Relaxed structures from a DFT study of Ru(acac)2(CO)2 adsorbed on Al-terminated RuAl(100) precovered with 1.9 acac per nm²

They can include metastable forms and reference structures, such as a clean host or a free molecule. Learned potentials proposed many of the starting structures, and made any amorphous part.

A slab (Al72C27H35O12Ru55), relaxed in rev-vdW-DF2 with the first 72 atoms held:
201
Lattice="12.6974 0 0 0 12.6974 0 0 0 30" pbc="T T F"
Al 0 0 6
Al 4.233 0 6
Al 8.465 0 6
Al 2.116 2.116 6
Al 6.349 2.116 6
Al 10.581 2.116 6
Al 0 4.233 6
Al 4.233 4.233 6
Al 8.465 4.233 6
Al 2.116 6.349 6
Al 6.349 6.349 6
Al 10.581 6.349 6
Al 0 8.465 6
Al 4.233 8.465 6
Al 8.465 8.465 6
Al 2.116 10.581 6
Al 6.349 10.581 6
Al 10.581 10.581 6
Ru 2.116 0 7.496
Ru 6.349 0 7.496
Ru 10.581 0 7.496
Ru 0 2.116 7.496
Ru 4.233 2.116 7.496
Ru 8.465 2.116 7.496
Ru 2.116 4.233 7.496
Ru 6.349 4.233 7.496
Ru 10.581 4.233 7.496
Ru 0 6.349 7.496
Ru 4.233 6.349 7.496
Ru 8.465 6.349 7.496
Ru 2.116 8.465 7.496
Ru 6.349 8.465 7.496
Ru 10.581 8.465 7.496
Ru 0 10.581 7.496
Ru 4.233 10.581 7.496
Ru 8.465 10.581 7.496
Al 0 0 8.993
Al 4.233 0 8.993
Al 8.465 0 8.993
Al 2.116 2.116 8.993
Al 6.349 2.116 8.993
Al 10.581 2.116 8.993
Al 0 4.233 8.993
Al 4.233 4.233 8.993
Al 8.465 4.233 8.993
Al 2.116 6.349 8.993
Al 6.349 6.349 8.993
Al 10.581 6.349 8.993
Al 0 8.465 8.993
Al 4.233 8.465 8.993
Al 8.465 8.465 8.993
Al 2.116 10.581 8.993
Al 6.349 10.581 8.993
Al 10.581 10.581 8.993
Ru 2.116 0 10.489
Ru 6.349 0 10.489
Ru 10.581 0 10.489
Ru 0 2.116 10.489
Ru 4.233 2.116 10.489
Ru 8.465 2.116 10.489
Ru 2.116 4.233 10.489
Ru 6.349 4.233 10.489
Ru 10.581 4.233 10.489
Ru 0 6.349 10.489
Ru 4.233 6.349 10.489
Ru 8.465 6.349 10.489
Ru 2.116 8.465 10.489
Ru 6.349 8.465 10.489
Ru 10.581 8.465 10.489
Ru 0 10.581 10.489
Ru 4.233 10.581 10.489
Ru 8.465 10.581 10.489
Al 10.619 2.127 11.936
Al 8.445 12.666 11.939
Al 4.201 -0.001 11.984
Al 12.695 0.007 11.977
Al 2.127 2.11 11.987
Al 6.329 2.121 11.965
Al 0.027 4.233 11.964
Al 4.235 4.23 11.984
Al 8.45 4.248 11.951
Al 6.346 6.346 11.981
Al 2.128 6.351 11.986
Al 10.588 6.366 11.953
Al 0.007 8.468 11.978
Al 4.228 8.459 11.987
Al 8.458 8.466 11.97
Al 2.125 10.585 11.981
Al 6.338 10.566 11.969
Al 10.583 10.582 11.969
Ru 8.499 2.093 13.389
Ru 10.578 4.234 13.447
Ru 6.356 0.006 13.492
Ru 10.537 0.037 13.455
Ru 12.678 2.093 13.543
Ru 2.156 4.249 13.545
Ru 6.356 4.221 13.525
Ru 4.245 6.339 13.543
Ru 8.456 6.327 13.521
Ru 0.033 6.374 13.533
Ru 6.325 8.435 13.54
Ru 2.112 8.469 13.54
Ru 10.6 8.481 13.513
Ru 0.01 10.604 13.497
Ru 8.475 10.61 13.532
Ru 4.265 2.13 13.562
Ru 4.2 10.554 13.553
Ru 2.04 12.676 13.587
Al 0.002 4.235 14.732
Al 10.589 6.346 14.726
Al 8.469 8.467 14.745
Al 2.112 2.122 14.779
Al 8.481 4.166 14.823
Al 6.345 10.577 14.752
Al 10.601 10.585 14.84
Al 4.221 12.691 14.75
Al 8.455 0.041 14.911
Al 6.458 2.099 14.88
Al 10.561 2.169 14.881
Al 6.361 6.312 14.948
Al 2.145 6.365 14.949
Al 0.006 8.501 14.932
Al 12.518 0.006 15.022
Al 4.285 4.24 14.961
Al 4.213 8.432 14.958
Al 2.072 10.562 14.961
O 10.775 11.05 16.6
O 8.363 0.552 16.694
O 10.242 2.508 16.671
C 11.15 12.314 16.695
O 4.509 4.215 16.766
O 2.159 6.289 16.762
O 6.568 6.311 16.761
O 4.216 8.38 16.774
O 12.606 8.509 16.756
O 1.953 10.56 16.779
C 7.394 1.583 16.911
C 9.178 3.409 16.905
H 10.483 5.119 17.101
C 7.894 2.893 17.155
H 5.811 0.18 17.352
H 7.166 3.607 17.557
C 9.639 4.646 17.638
H 8.831 5.383 17.725
C 6.265 1.085 17.791
Ru 10.136 0.73 17.917
H 5.481 1.848 17.892
C 12.297 9.083 17.867
C 1.356 10.879 17.875
C 4.49 4.518 18.015
C 6.26 6.319 18.01
C 1.989 6.74 17.956
C 3.742 8.553 17.958
H 10.196 8.939 17.995
H 12.684 6.052 18.13
H 4.357 10.583 18.124
H 2.832 12.409 18.214
H 1.122 0.248 18.313
H 2.634 3.51 18.301
H 7.162 8.235 18.333
C 0.296 10.158 18.437
H 11.041 7.454 18.488
C 2.722 7.784 18.536
C 11.07 8.551 18.549
H 10.009 4.381 18.645
C 5.303 5.491 18.615
C 1.828 12.131 18.56
C 0.903 6.055 18.74
C 4.368 9.673 18.744
H 6.654 0.829 18.793
C 3.559 3.7 18.866
H 1.164 5 18.912
C 7.062 7.272 18.857
O 11.827 1.319 18.958
H 8.086 6.885 18.994
H 5.425 9.448 18.953
C 9.732 11.994 18.96
H 4.012 2.717 19.082
O 8.955 1.975 19.383
H 12.594 10.546 19.375
H 2.444 8.05 19.556
H 10.98 8.882 19.59
O 9.392 11.101 19.637
H 5.169 5.625 19.689
H 0.705 6.537 19.706
H 3.851 9.865 19.692
H 1.817 12.026 19.655
H 1.292 2.316 19.751
H 3.329 4.185 19.824
H 6.622 7.428 19.85
C 11.875 2.034 20.025
C 9.438 2.564 20.393
C 0.575 2.217 20.576
C 10.811 2.618 20.727
H 7.891 4.021 20.663
H 0.861 1.324 21.155
H 0.647 3.09 21.237
C 8.44 3.286 21.274
H 7.699 2.563 21.648
H 11.078 3.18 21.622
H 8.908 3.797 22.124

A slab (Al72C27H35O12Ru55), relaxed in rev-vdW-DF2 with the first 72 atoms held:
201
Lattice="12.6974 0 0 0 12.6974 0 0 0 30" pbc="T T F"
Al 0 0 6
Al 4.233 0 6
Al 8.465 0 6
Al 2.116 2.116 6
Al 6.349 2.116 6
Al 10.581 2.116 6
Al 0 4.233 6
Al 4.233 4.233 6
Al 8.465 4.233 6
Al 2.116 6.349 6
Al 6.349 6.349 6
Al 10.581 6.349 6
Al 0 8.465 6
Al 4.233 8.465 6
Al 8.465 8.465 6
Al 2.116 10.581 6
Al 6.349 10.581 6
Al 10.581 10.581 6
Ru 2.116 0 7.496
Ru 6.349 0 7.496
Ru 10.581 0 7.496
Ru 0 2.116 7.496
Ru 4.233 2.116 7.496
Ru 8.465 2.116 7.496
Ru 2.116 4.233 7.496
Ru 6.349 4.233 7.496
Ru 10.581 4.233 7.496
Ru 0 6.349 7.496
Ru 4.233 6.349 7.496
Ru 8.465 6.349 7.496
Ru 2.116 8.465 7.496
Ru 6.349 8.465 7.496
Ru 10.581 8.465 7.496
Ru 0 10.581 7.496
Ru 4.233 10.581 7.496
Ru 8.465 10.581 7.496
Al 0 0 8.993
Al 4.233 0 8.993
Al 8.465 0 8.993
Al 2.116 2.116 8.993
Al 6.349 2.116 8.993
Al 10.581 2.116 8.993
Al 0 4.233 8.993
Al 4.233 4.233 8.993
Al 8.465 4.233 8.993
Al 2.116 6.349 8.993
Al 6.349 6.349 8.993
Al 10.581 6.349 8.993
Al 0 8.465 8.993
Al 4.233 8.465 8.993
Al 8.465 8.465 8.993
Al 2.116 10.581 8.993
Al 6.349 10.581 8.993
Al 10.581 10.581 8.993
Ru 2.116 0 10.489
Ru 6.349 0 10.489
Ru 10.581 0 10.489
Ru 0 2.116 10.489
Ru 4.233 2.116 10.489
Ru 8.465 2.116 10.489
Ru 2.116 4.233 10.489
Ru 6.349 4.233 10.489
Ru 10.581 4.233 10.489
Ru 0 6.349 10.489
Ru 4.233 6.349 10.489
Ru 8.465 6.349 10.489
Ru 2.116 8.465 10.489
Ru 6.349 8.465 10.489
Ru 10.581 8.465 10.489
Ru 0 10.581 10.489
Ru 4.233 10.581 10.489
Ru 8.465 10.581 10.489
Al 2.118 2.121 11.939
Al 4.225 12.686 11.948
Al 8.49 0.033 11.981
Al 6.389 2.14 11.985
Al 10.541 2.114 11.999
Al 0.003 4.244 11.961
Al 8.46 4.202 11.983
Al 4.236 4.252 11.961
Al 6.342 6.341 11.972
Al 2.116 6.359 11.981
Al 10.589 6.357 11.966
Al 0.006 8.46 11.982
Al 4.23 8.458 11.974
Al 8.466 8.459 11.952
Al 2.111 10.575 11.971
Al 6.339 10.566 11.958
Al 10.599 10.578 11.963
Al 12.685 12.686 11.963
Ru 6.367 0.011 13.421
Ru 10.546 0.005 13.542
Ru 0.022 2.134 13.475
Ru 4.234 2.105 13.457
Ru 10.591 4.249 13.486
Ru 2.095 4.26 13.521
Ru 0.001 6.347 13.529
Ru 4.213 6.378 13.541
Ru 8.483 6.36 13.499
Ru 10.608 8.438 13.544
Ru 2.121 8.471 13.535
Ru 6.327 8.479 13.537
Ru 0.027 10.555 13.529
Ru 4.224 10.571 13.495
Ru 8.456 10.579 13.46
Ru 2.131 12.682 13.505
Ru 6.354 4.197 13.558
Ru 8.451 2.059 14.01
Al 2.131 2.116 14.719
Al 4.207 4.236 14.742
Al 8.466 8.485 14.738
Al 10.588 10.57 14.745
Al 0 12.694 14.73
Al 10.759 2.158 14.84
Al 8.484 4.333 14.791
Al 6.344 6.35 14.755
Al 6.32 10.612 14.848
Al 4.267 12.668 14.804
Al 12.695 4.253 14.917
Al 10.609 6.325 14.928
Al 2.097 6.375 14.941
Al 0.03 8.445 14.946
Al 4.213 8.503 14.946
Al 2.142 10.585 14.935
Al 6.183 2.061 14.954
Al 8.398 12.51 14.985
C 8.855 2.023 16.238
O 10.119 2.274 16.527
O 5.929 1.566 16.709
O 12.657 4.072 16.739
O 10.646 6.162 16.742
O 7.825 12.225 16.711
O 2.144 6.369 16.757
O 0.072 8.448 16.762
O 4.194 8.699 16.758
O 2.122 10.79 16.75
C 4.997 0.534 16.942
C 6.723 11.331 16.891
H 3.386 1.948 17.158
C 5.448 11.923 17.157
H 8.081 9.728 17.357
H 4.691 11.229 17.536
H 2.972 0.289 17.67
C 3.769 1.041 17.661
Ru 7.771 1.344 17.746
C 10.301 5.566 17.831
H 6.388 9.382 17.779
C 7.152 10.167 17.763
C 12.077 3.788 17.851
C 1.674 6.193 17.943
C 12.58 7.969 17.942
H 12.256 1.687 17.984
H 8.2 5.442 18.047
C 3.852 8.651 17.997
C 2.087 10.459 17.994
H 2.337 4.181 18.089
H 10.559 8.617 18.078
H 8.845 7.097 18.245
H 4.828 6.776 18.254
H 0.184 11.391 18.308
C 10.996 4.496 18.402
H 1.002 2.559 18.537
C 9.03 6.038 18.471
C 0.634 6.935 18.52
C 12.601 2.569 18.553
C 2.885 9.473 18.594
C 9.265 1.028 18.743
H 4.021 1.332 18.697
O 7.311 3.151 18.663
C 2.327 5.083 18.722
C 11.456 8.601 18.717
C 4.618 7.677 18.849
H 7.359 10.512 18.791
C 1.139 11.264 18.843
H 3.379 5.326 18.929
H 11.691 9.65 18.949
H 1.542 12.277 19.005
H 5.59 8.108 19.143
O 6.66 0.293 19.307
H 10.592 4.101 19.334
H 6.241 5.339 19.272
O 10.165 0.754 19.438
H 0.352 6.65 19.533
H 12.231 2.471 19.58
H 9.024 5.87 19.555
C 6.587 3.264 19.719
H 1.816 4.868 19.669
H 11.236 8.071 19.653
H 2.724 9.316 19.661
H 4.078 7.41 19.767
H 0.961 10.808 19.825
C 6.322 4.69 20.152
C 6.094 0.855 20.294
C 6.037 2.246 20.515
H 4.649 12.028 20.715
H 5.407 4.766 20.753
H 7.16 5.06 20.764
C 5.402 12.618 21.262
H 5.476 2.577 21.389
H 6.137 11.906 21.666
H 4.917 0.449 22.092

A slab (Al72C27H35O12Ru55), relaxed in rev-vdW-DF2 with the first 72 atoms held:
201
Lattice="12.6974 0 0 0 12.6974 0 0 0 30" pbc="T T F"
Al 0 0 6
Al 4.233 0 6
Al 8.465 0 6
Al 2.116 2.116 6
Al 6.349 2.116 6
Al 10.581 2.116 6
Al 0 4.233 6
Al 4.233 4.233 6
Al 8.465 4.233 6
Al 2.116 6.349 6
Al 6.349 6.349 6
Al 10.581 6.349 6
Al 0 8.465 6
Al 4.233 8.465 6
Al 8.465 8.465 6
Al 2.116 10.581 6
Al 6.349 10.581 6
Al 10.581 10.581 6
Ru 2.116 0 7.496
Ru 6.349 0 7.496
Ru 10.581 0 7.496
Ru 0 2.116 7.496
Ru 4.233 2.116 7.496
Ru 8.465 2.116 7.496
Ru 2.116 4.233 7.496
Ru 6.349 4.233 7.496
Ru 10.581 4.233 7.496
Ru 0 6.349 7.496
Ru 4.233 6.349 7.496
Ru 8.465 6.349 7.496
Ru 2.116 8.465 7.496
Ru 6.349 8.465 7.496
Ru 10.581 8.465 7.496
Ru 0 10.581 7.496
Ru 4.233 10.581 7.496
Ru 8.465 10.581 7.496
Al 0 0 8.993
Al 4.233 0 8.993
Al 8.465 0 8.993
Al 2.116 2.116 8.993
Al 6.349 2.116 8.993
Al 10.581 2.116 8.993
Al 0 4.233 8.993
Al 4.233 4.233 8.993
Al 8.465 4.233 8.993
Al 2.116 6.349 8.993
Al 6.349 6.349 8.993
Al 10.581 6.349 8.993
Al 0 8.465 8.993
Al 4.233 8.465 8.993
Al 8.465 8.465 8.993
Al 2.116 10.581 8.993
Al 6.349 10.581 8.993
Al 10.581 10.581 8.993
Ru 2.116 0 10.489
Ru 6.349 0 10.489
Ru 10.581 0 10.489
Ru 0 2.116 10.489
Ru 4.233 2.116 10.489
Ru 8.465 2.116 10.489
Ru 2.116 4.233 10.489
Ru 6.349 4.233 10.489
Ru 10.581 4.233 10.489
Ru 0 6.349 10.489
Ru 4.233 6.349 10.489
Ru 8.465 6.349 10.489
Ru 2.116 8.465 10.489
Ru 6.349 8.465 10.489
Ru 10.581 8.465 10.489
Ru 0 10.581 10.489
Ru 4.233 10.581 10.489
Ru 8.465 10.581 10.489
Al 8.497 8.445 11.94
Al 6.338 10.619 11.937
Al 4.232 0.027 11.964
Al 12.694 0.007 11.978
Al 2.114 2.128 11.986
Al 6.354 2.126 11.987
Al 10.577 2.125 11.981
Al 0.006 4.228 11.988
Al 4.235 4.235 11.984
Al 8.466 4.201 11.984
Al 2.119 6.346 11.982
Al 6.344 6.329 11.965
Al 10.596 6.338 11.969
Al -0.001 8.458 11.97
Al 4.216 8.45 11.951
Al 2.099 10.588 11.953
Al 10.581 10.583 11.969
Al 8.458 12.695 11.977
Ru 6.372 8.499 13.389
Ru 4.231 10.579 13.447
Ru 2.091 0.033 13.534
Ru 10.558 0.01 13.497
Ru 12.693 2.112 13.541
Ru 4.215 2.156 13.546
Ru 2.126 4.245 13.543
Ru 0.03 6.326 13.54
Ru 4.244 6.357 13.525
Ru 8.459 6.355 13.492
Ru 2.139 8.455 13.523
Ru 10.553 8.475 13.532
Ru 8.428 10.538 13.455
Ru 12.681 10.6 13.513
Ru 6.372 12.677 13.542
Ru 8.486 2.04 13.588
Ru 10.608 4.199 13.553
Ru 6.336 4.265 13.56
Al 4.23 0.002 14.733
Al 12.695 8.469 14.745
Al 2.119 10.589 14.726
Al 6.343 2.112 14.778
Al 8.471 4.221 14.75
Al 10.585 6.345 14.751
Al 4.3 8.482 14.825
Al 10.577 10.602 14.84
Al 12.662 0.005 14.931
Al 6.365 6.457 14.879
Al 8.424 8.456 14.91
Al 6.296 10.561 14.881
Al 2.099 2.146 14.952
Al 10.601 2.071 14.963
Al 0.032 4.214 14.956
Al 4.226 4.284 14.959
Al 2.154 6.36 14.95
Al 8.459 12.519 15.022
O 10.113 10.778 16.6
O 7.917 8.364 16.695
O 5.959 10.241 16.671
C 8.848 11.152 16.695
O 10.601 1.951 16.78
O 2.164 2.169 16.767
O 0.075 4.229 16.772
O 4.264 4.5 16.763
O 2.165 6.558 16.765
O 12.654 12.607 16.755
C 6.887 7.394 16.915
C 5.058 9.175 16.904
H 3.352 10.482 17.108
C 5.578 7.892 17.157
H 8.288 5.807 17.35
H 4.865 7.163 17.56
C 3.824 9.636 17.642
H 3.085 8.829 17.729
C 7.388 6.267 17.793
C 10.286 1.354 17.878
H 6.623 5.486 17.905
Ru 7.736 10.138 17.918
C 12.082 12.295 17.866
C 1.707 1.998 17.958
C 12.598 3.759 17.957
C 3.959 4.475 18.011
C 2.16 6.247 18.014
H 12.222 10.195 17.993
H 2.42 0.002 18.125
H 10.565 4.358 18.126
H 8.751 2.826 18.218
H 8.224 1.113 18.332
H 4.932 2.6 18.295
H 0.258 7.178 18.338
C 11.009 0.295 18.439
C 0.666 2.737 18.537
H 1.015 11.035 18.477
C 12.616 11.067 18.545
C 9.037 1.825 18.569
C 2.988 5.287 18.615
H 4.093 10.002 18.65
C 2.382 0.91 18.747
C 11.48 4.392 18.739
H 7.653 6.659 18.791
C 4.775 3.535 18.856
H 11.695 5.455 18.922
C 1.214 7.05 18.868
H 3.427 1.183 18.96
H 5.772 3.967 19.044
H 1.62 8.063 19.03
C 9.169 9.739 18.963
O 7.142 11.827 18.96
O 6.497 8.951 19.384
H 10.624 12.593 19.378
H 0.396 2.46 19.556
O 10.062 9.404 19.643
H 12.29 10.977 19.587
H 1.872 0.691 19.694
H 9.149 1.823 19.663
H 11.299 3.893 19.7
H 2.855 5.15 19.689
H 6.151 1.286 19.764
H 4.306 3.323 19.825
H 1.042 6.593 19.851
C 6.44 11.87 20.035
C 5.927 9.43 20.407
C 6.253 0.569 20.588
H 4.516 7.844 20.704
C 5.872 10.802 20.744
H 7.147 0.857 21.165
H 5.382 0.637 21.251
C 5.234 8.426 21.305
H 5.323 11.065 21.648
H 5.979 7.715 21.692
H 4.71 8.893 22.148

A slab (Al72C27H35O12Ru55), relaxed in rev-vdW-DF2 with the first 72 atoms held:
201
Lattice="12.6974 0 0 0 12.6974 0 0 0 30" pbc="T T F"
Al 0 0 6
Al 4.233 0 6
Al 8.465 0 6
Al 2.116 2.116 6
Al 6.349 2.116 6
Al 10.581 2.116 6
Al 0 4.233 6
Al 4.233 4.233 6
Al 8.465 4.233 6
Al 2.116 6.349 6
Al 6.349 6.349 6
Al 10.581 6.349 6
Al 0 8.465 6
Al 4.233 8.465 6
Al 8.465 8.465 6
Al 2.116 10.581 6
Al 6.349 10.581 6
Al 10.581 10.581 6
Ru 2.116 0 7.496
Ru 6.349 0 7.496
Ru 10.581 0 7.496
Ru 0 2.116 7.496
Ru 4.233 2.116 7.496
Ru 8.465 2.116 7.496
Ru 2.116 4.233 7.496
Ru 6.349 4.233 7.496
Ru 10.581 4.233 7.496
Ru 0 6.349 7.496
Ru 4.233 6.349 7.496
Ru 8.465 6.349 7.496
Ru 2.116 8.465 7.496
Ru 6.349 8.465 7.496
Ru 10.581 8.465 7.496
Ru 0 10.581 7.496
Ru 4.233 10.581 7.496
Ru 8.465 10.581 7.496
Al 0 0 8.993
Al 4.233 0 8.993
Al 8.465 0 8.993
Al 2.116 2.116 8.993
Al 6.349 2.116 8.993
Al 10.581 2.116 8.993
Al 0 4.233 8.993
Al 4.233 4.233 8.993
Al 8.465 4.233 8.993
Al 2.116 6.349 8.993
Al 6.349 6.349 8.993
Al 10.581 6.349 8.993
Al 0 8.465 8.993
Al 4.233 8.465 8.993
Al 8.465 8.465 8.993
Al 2.116 10.581 8.993
Al 6.349 10.581 8.993
Al 10.581 10.581 8.993
Ru 2.116 0 10.489
Ru 6.349 0 10.489
Ru 10.581 0 10.489
Ru 0 2.116 10.489
Ru 4.233 2.116 10.489
Ru 8.465 2.116 10.489
Ru 2.116 4.233 10.489
Ru 6.349 4.233 10.489
Ru 10.581 4.233 10.489
Ru 0 6.349 10.489
Ru 4.233 6.349 10.489
Ru 8.465 6.349 10.489
Ru 2.116 8.465 10.489
Ru 6.349 8.465 10.489
Ru 10.581 8.465 10.489
Ru 0 10.581 10.489
Ru 4.233 10.581 10.489
Ru 8.465 10.581 10.489
Al 2.115 2.114 11.931
Al 4.231 12.684 11.947
Al 8.493 0.025 11.991
Al 6.389 2.14 11.984
Al 10.538 2.104 12.014
Al 4.241 4.25 11.954
Al 8.463 4.2 11.985
Al 12.694 4.24 11.956
Al 6.35 6.347 11.968
Al 2.116 6.359 11.955
Al 10.58 6.358 11.962
Al 0.001 8.464 11.973
Al 4.237 8.462 11.97
Al 8.462 8.471 11.962
Al 2.11 10.583 11.963
Al 6.355 10.565 11.975
Al 10.593 10.58 11.986
Al 12.677 12.689 11.967
Ru 6.372 0.014 13.426
Ru 0.022 2.141 13.482
Ru 4.23 2.109 13.451
Ru 2.099 4.236 13.499
Ru 10.592 4.246 13.497
Ru 12.673 6.348 13.505
Ru 4.236 6.372 13.527
Ru 8.485 6.36 13.493
Ru 2.12 8.499 13.51
Ru 10.607 8.458 13.54
Ru 0.009 10.555 13.525
Ru 4.223 10.572 13.504
Ru 8.488 10.584 13.511
Ru 2.131 12.681 13.491
Ru 6.354 4.201 13.559
Ru 6.322 8.482 13.557
Ru 10.542 12.671 13.566
Ru 8.454 2.056 14.022
Al 2.13 2.098 14.719
Al 4.206 4.236 14.742
Al 2.094 6.372 14.722
Al 8.471 8.481 14.744
Al 0.002 12.693 14.722
Al 10.763 2.133 14.848
Al 8.485 4.335 14.795
Al 6.363 6.35 14.763
Al 4.263 12.673 14.793
Al 6.178 2.07 14.938
Al 0.001 4.267 14.914
Al 10.596 6.345 14.928
Al 0.026 8.449 14.918
Al 4.198 8.498 14.934
Al 2.12 10.604 14.935
Al 6.327 10.623 14.864
Al 10.63 10.546 14.968
Al 8.389 12.512 15.032
C 8.842 2.052 16.225
O 10.113 2.273 16.53
O 5.893 1.608 16.693
O 0.009 4.207 16.743
O 10.649 6.219 16.746
O 0.184 8.324 16.726
O 3.996 8.681 16.729
O 10.819 10.467 16.792
O 2.027 10.842 16.759
O 7.79 12.253 16.771
C 4.953 0.595 16.939
C 6.66 11.373 16.913
H 3.383 2.054 17.137
C 5.386 11.983 17.153
H 7.901 9.677 17.442
H 4.616 11.297 17.524
H 2.892 0.398 17.584
C 3.716 1.12 17.625
Ru 7.724 1.441 17.742
C 10.329 5.63 17.847
H 6.172 9.463 17.802
C 6.994 10.19 17.807
C 12.138 3.89 17.855
H 8.241 5.977 17.931
C 12.461 8.186 17.93
H 12.653 1.839 17.969
C 3.701 8.646 17.979
C 10.812 10.104 18.023
C 2.07 10.572 18.015
H 0.655 6.255 18.096
H 3.971 6.564 18.336
H 0.37 11.841 18.328
C 11.02 4.544 18.395
O 7.217 3.285 18.524
C 9.131 6.191 18.549
C 11.492 8.99 18.544
H 9.279 11.534 18.469
C 0.079 2.748 18.587
H 9.226 7.287 18.62
H 5.41 7.543 18.641
C 2.857 9.569 18.61
H 3.935 1.374 18.679
H 1.162 2.931 18.677
C 0.458 7.124 18.738
C 9.176 1.395 18.841
C 4.316 7.523 18.761
H 7.174 10.521 18.845
C 1.216 11.441 18.904
H 6.22 5.48 19.01
C 10.085 10.998 18.982
H 1.429 7.518 19.075
O 6.61 0.432 19.325
H 10.638 4.147 19.335
H 1.803 12.297 19.28
H 10.789 11.755 19.366
H 8.981 5.753 19.542
H 12.333 2.564 19.571
C 6.488 3.431 19.571
H 12.575 6.819 19.616
H 11.322 8.793 19.604
O 10.017 1.45 19.654
H 2.75 9.463 19.69
H 4.068 7.556 19.829
H 9.692 10.445 19.847
H 0.841 10.887 19.775
C 6.184 4.87 19.919
C 6.041 1.043 20.281
C 5.962 2.444 20.421
H 5.199 4.97 20.394
H 6.937 5.26 20.622
H 4.659 12.189 20.804
C 5.375 0.158 21.311
H 5.395 2.814 21.276
H 6.135 12.213 21.781
H 4.854 0.728 22.09
